Relaxed structures: Nb3Te5

One point defect at a time was put into Nb3Te5: Nb vacancy (site 2 of 6); Te vacancy (site 7 of 10); Te vacancy (site 8 of 10). The perfect cell has 32 atoms. Its lattice was held, and the atoms relaxed.

A neutral Nb vacancy (site 2 of 6) in Nb3Te5 (P1), 32-atom cell, relaxed in r2SCAN:
31
Lattice="4.3921 7.7095 0.0519 3.2753 -4.5073 -8.2446 -5.4365 3.2082 -8.1996" pbc="T T T"
Te -1.022 1.172 -15.628
Te 3.289 5.658 -13.917
Nb -2.165 0.422 -13.176
Te -0.971 2.808 -12.281
Te 0.106 6.569 -12.216
Nb 1.228 1.207 -11.36
Te 2.235 3.719 -10.651
Te -1.095 -0.236 -10.624
Nb 3.279 -1.41 -10.007
Nb 4.38 2.05 -9.886
Nb -2.107 2.282 -9.769
Te 5.453 4.632 -9.046
Te -1.015 4.746 -9.048
Te 0.079 8.449 -8.964
Te 2.143 0.682 -8.758
Nb 1.067 3.122 -8.153
Nb -5.383 3.221 -8.206
Te -1.095 1.519 -7.325
Te 5.53 1.609 -7.336
Te 2.182 5.537 -7.275
Nb -2.196 3.988 -6.629
Nb 4.431 4.073 -6.462
Te 1.111 -1.184 -5.793
Te -1.036 6.399 -5.66
Te 2.241 2.471 -5.634
Nb 1.117 4.864 -4.678
Te -1.168 3.26 -4.175
Te 2.163 7.379 -4.093
Nb 4.343 5.813 -3.286
Te 1.124 0.574 -2.539
Te 2.433 4.157 -2.291

A neutral Nb vacancy (site 2 of 6) in Nb3Te5 (P1), 32-atom cell, relaxed in PBEsol:
31
Lattice="4.3256 7.5082 0.0936 3.2271 -4.4359 -8.1183 -5.3584 3.0813 -8.0332" pbc="T T T"
Te -1.016 1.084 -15.339
Te 3.227 5.385 -13.612
Nb -2.134 0.341 -12.911
Te -0.949 2.715 -12.067
Te 0.104 6.273 -11.922
Nb 1.219 1.101 -11.163
Te 2.19 3.616 -10.456
Te -1.071 -0.349 -10.396
Nb 3.229 -1.395 -9.842
Nb 4.293 1.939 -9.691
Nb -2.083 2.151 -9.6
Te 5.353 4.483 -8.868
Te -1.019 4.622 -8.893
Te 0.086 8.103 -8.715
Te 2.073 0.614 -8.549
Nb -5.305 3.065 -8.062
Nb 1.042 3.03 -7.965
Te -1.088 1.397 -7.159
Te 5.444 1.466 -7.169
Te 2.158 5.415 -7.125
Nb -2.163 3.86 -6.487
Nb 4.366 3.921 -6.315
Te 1.107 -1.141 -5.733
Te -1.027 6.265 -5.556
Te 2.202 2.333 -5.478
Nb 1.071 4.712 -4.564
Te -1.183 3.081 -4.096
Te 2.145 7.209 -3.994
Nb 4.325 5.66 -3.19
Te 1.142 0.585 -2.531
Te 2.431 4.024 -2.22

A neutral Te vacancy (site 7 of 10) in Nb3Te5 (P1), 32-atom cell, relaxed in r2SCAN:
31
Lattice="4.3921 7.7095 0.0519 3.2753 -4.5073 -8.2446 -5.4365 3.2082 -8.1996" pbc="T T T"
Te -1.056 1.088 -15.552
Te 3.259 5.666 -13.929
Nb -2.23 0.347 -13.079
Te -0.008 6.379 -12.424
Te -1.032 2.771 -12.281
Nb 1.227 1.215 -11.447
Te 2.278 3.746 -10.71
Te -0.915 -0.278 -10.612
Nb 3.308 -1.467 -9.918
Nb 1.103 6.338 -9.946
Nb -2.148 2.127 -9.791
Nb 4.519 2.281 -9.746
Te -1.097 4.674 -9.055
Te 5.418 4.781 -9.065
Te 2.286 0.793 -8.823
Te -0.085 8.476 -8.762
Nb 1.122 3.197 -8.176
Nb 7.544 3.245 -8.186
Te -1.022 1.559 -7.321
Te 2.21 5.639 -7.323
Nb 4.451 4.057 -6.62
Nb -2.141 3.997 -6.546
Te 1.1 -1.231 -5.765
Te 2.262 2.499 -5.715
Te -1.06 6.463 -5.708
Nb 1.064 4.877 -4.806
Te -1.104 3.225 -4.136
Te 2.233 7.323 -4.045
Nb 4.472 5.722 -3.209
Te 1.131 0.526 -2.486
Te 2.344 4.291 -2.304

A neutral Te vacancy (site 7 of 10) in Nb3Te5 (P1), 32-atom cell, relaxed in PBEsol:
31
Lattice="4.3256 7.5082 0.0936 3.2271 -4.4359 -8.1183 -5.3584 3.0813 -8.0332" pbc="T T T"
Te -1.038 1.036 -15.26
Te 3.215 5.386 -13.597
Nb -2.194 0.265 -12.826
Te -0.007 6.066 -12.187
Te -1.006 2.68 -12.059
Nb 1.227 1.117 -11.234
Te 2.258 3.607 -10.514
Te -0.855 -0.37 -10.398
Nb 3.26 -1.414 -9.768
Nb 1.083 6.125 -9.738
Nb -2.125 2.008 -9.606
Nb 4.446 2.114 -9.561
Te -1.124 4.544 -8.9
Te 5.319 4.619 -8.895
Te 2.198 0.715 -8.589
Te -0.111 8.192 -8.508
Nb 1.076 3.094 -7.996
Nb 7.441 3.128 -7.992
Te -1.026 1.419 -7.154
Te 2.178 5.506 -7.15
Nb 4.363 3.922 -6.465
Nb -2.127 3.858 -6.422
Te 1.096 -1.177 -5.71
Te 2.203 2.347 -5.555
Te -1.038 6.311 -5.602
Nb 1.047 4.718 -4.679
Te -1.108 3.054 -4.066
Te 2.212 7.15 -3.947
Nb 4.439 5.546 -3.139
Te 1.113 0.531 -2.459
Te 2.378 4.103 -2.241

A neutral Te vacancy (site 8 of 10) in Nb3Te5 (P1), 32-atom cell, relaxed in r2SCAN:
31
Lattice="4.3921 7.7095 0.0519 3.2753 -4.5073 -8.2446 -5.4365 3.2082 -8.1996" pbc="T T T"
Te -1.124 1.051 -15.617
Te 3.302 5.69 -13.914
Nb -2.221 0.371 -13.077
Te -0.022 6.451 -12.364
Te -1.036 2.818 -12.312
Nb 1.213 1.257 -11.461
Te 2.314 3.766 -10.681
Te -0.913 -0.236 -10.622
Nb 3.399 -1.365 -9.994
Nb 1.158 6.284 -9.925
Nb -2.131 2.182 -9.815
Nb 4.402 2.157 -9.692
Te -1.078 4.697 -9.05
Te 2.141 0.702 -8.817
Te 0.032 8.478 -8.765
Nb 7.52 3.145 -8.165
Nb 1.14 3.197 -8.169
Te 5.485 1.493 -7.282
Te -1.04 1.597 -7.324
Te 2.277 5.617 -7.338
Nb 4.439 3.946 -6.63
Nb -2.143 4.041 -6.548
Te 1.104 -1.282 -5.818
Te 2.222 2.491 -5.678
Te -1.051 6.493 -5.721
Nb 1.045 4.889 -4.821
Te -1.149 3.224 -4.122
Te 2.243 7.315 -3.946
Nb 4.525 5.759 -3.19
Te 1.094 0.569 -2.452
Te 2.371 4.308 -2.377

A neutral Te vacancy (site 8 of 10) in Nb3Te5 (P1), 32-atom cell, relaxed in PBEsol:
31
Lattice="4.3256 7.5082 0.0936 3.2271 -4.4359 -8.1183 -5.3584 3.0813 -8.0332" pbc="T T T"
Te -1.102 0.99 -15.31
Te 3.237 5.417 -13.596
Nb -2.192 0.291 -12.815
Te -1.003 2.723 -12.088
Te -0.045 6.151 -12.136
Nb 1.229 1.159 -11.251
Te 2.295 3.643 -10.49
Te -0.845 -0.328 -10.411
Nb 3.326 -1.363 -9.817
Nb 1.126 6.118 -9.734
Nb -2.1 2.053 -9.624
Nb 4.333 2.026 -9.506
Te -1.097 4.564 -8.889
Te 2.079 0.626 -8.591
Te -0.002 8.207 -8.498
Nb 7.382 3.041 -7.992
Nb 1.103 3.087 -8
Te -1.035 1.456 -7.151
Te 2.24 5.485 -7.174
Te 5.391 1.344 -7.111
Nb 4.368 3.81 -6.517
Nb -2.122 3.901 -6.414
Te 1.093 -1.229 -5.752
Te -1.027 6.344 -5.621
Te 2.184 2.346 -5.536
Nb 1.03 4.733 -4.701
Te -1.145 3.051 -4.046
Te 2.218 7.142 -3.855
Nb 4.485 5.582 -3.108
Te 1.095 0.562 -2.434
Te 2.378 4.136 -2.294
